Relaxed crystal structures

Y2NiRuO6 (P21/c), relaxed in r2SCAN+U:
{"group": "P2_1/n", "cell": {"a": 5.251, "b": 5.737, "c": 7.499, "beta": 89.65}, "sites": [["Y", "4e", 0.9721, 0.0795, 0.2505], ["Ni", "2b", 0.5, 0, 0], ["Ru", "2c", 0.5, 0, 0.5], ["O", "4e", 0.1216, 0.4571, 0.2438], ["O", "4e", 0.6857, 0.3101, 0.0571], ["O", "4e", 0.1801, 0.1949, 0.9392]]}

Na2NiIO6 (P1), relaxed in r2SCAN+U:
{"group": "P1", "cell": {"a": 6.119, "b": 5.99, "c": 6.009, "alpha": 50.26, "beta": 49.51, "gamma": 50.88}, "sites": [["Na", "1a", 0.358, 0.358, 0.358], ["Na", "1a", 0.6394, 0.6427, 0.6389], ["Ni", "1a", 0.1648, 0.1688, 0.162], ["I", "1a", 0.8367, 0.8394, 0.8378], ["O", "1a", 0.5941, 0.9559, 0.1763], ["O", "1a", 0.1858, 0.5756, 0.9392], ["O", "1a", 0.958, 0.1916, 0.5595], ["O", "1a", 0.7963, 0.4648, 0.0291], ["O", "1a", 0.0562, 0.8141, 0.4348], ["O", "1a", 0.4596, 0.0569, 0.7949]]}

Li2NiIO6 (P1), relaxed in r2SCAN+U:
{"group": "P1", "cell": {"a": 5.651, "b": 5.545, "c": 5.473, "alpha": 53.78, "beta": 53.05, "gamma": 53.99}, "sites": [["Li", "1a", 0.365, 0.365, 0.365], ["Li", "1a", 0.613, 0.6244, 0.6476], ["Ni", "1a", 0.1518, 0.1624, 0.1682], ["I", "1a", 0.8244, 0.8353, 0.8478], ["O", "1a", 0.5806, 0.9397, 0.217], ["O", "1a", 0.1932, 0.5695, 0.9479], ["O", "1a", 0.9353, 0.2068, 0.5763], ["O", "1a", 0.7628, 0.4573, 0.0378], ["O", "1a", 0.052, 0.7907, 0.4337], ["O", "1a", 0.4403, 0.0595, 0.7805]]}

K2NiIO6 (P1), relaxed in r2SCAN+U:
{"group": "P1", "cell": {"a": 6.849, "b": 6.711, "c": 6.763, "alpha": 45.21, "beta": 44.7, "gamma": 46.07}, "sites": [["K", "1a", 0.356, 0.356, 0.356], ["K", "1a", 0.6472, 0.6453, 0.6332], ["Ni", "1a", 0.172, 0.1716, 0.1547], ["I", "1a", 0.8408, 0.8395, 0.8262], ["O", "1a", 0.5982, 0.9577, 0.1408], ["O", "1a", 0.172, 0.5759, 0.9248], ["O", "1a", 0.9621, 0.1749, 0.5421], ["O", "1a", 0.8205, 0.4727, 0.0201], ["O", "1a", 0.0609, 0.8342, 0.4327], ["O", "1a", 0.4715, 0.0573, 0.805]]}

Na2NiIO6 (P21/c), relaxed in r2SCAN+U:
{"group": "P2_1/n", "cell": {"a": 5.365, "b": 5.431, "c": 7.587, "beta": 90.32}, "sites": [["Na", "4e", 0.9902, 0.0399, 0.2507], ["Ni", "2b", 0.5, 0, 0], ["I", "2c", 0.5, 0, 0.5], ["O", "4e", 0.0851, 0.4802, 0.2394], ["O", "4e", 0.7185, 0.3051, 0.042], ["O", "4e", 0.1899, 0.2178, 0.9571]]}

Na2NiIO6 (C2/c), relaxed in r2SCAN+U:
{"group": "C2/c", "cell": {"a": 5.172, "b": 8.735, "c": 10.423, "beta": 91.36}, "sites": [["Na", "8f", 0.0003, 0.3344, 0.5328], ["Ni", "4e", 0, 0.3317, 0.25], ["I", "4e", 0, -0.0031, 0.25], ["O", "8f", 0.12, 0.1669, 0.3514], ["O", "8f", 0.1738, 0.8621, 0.3591], ["O", "8f", 0.6938, 0.9807, 0.3482]]}

Na2NiIO6 (C2), relaxed in r2SCAN+U:
{"group": "C2", "cell": {"a": 5.119, "b": 8.863, "c": 5.574, "beta": 104.42}, "sites": [["Na", "2b", 0, 0.5, 0.5], ["Na", "2b", 0, 0.7979, 0.5], ["Ni", "2a", 0, 0.3169, 0], ["I", "2a", 0, 0.9878, 0], ["O", "4c", 0.176, 0.1527, 0.1953], ["O", "4c", 0.2228, 0.8525, 0.2109], ["O", "4c", 0.7405, 0.9662, 0.1924]]}
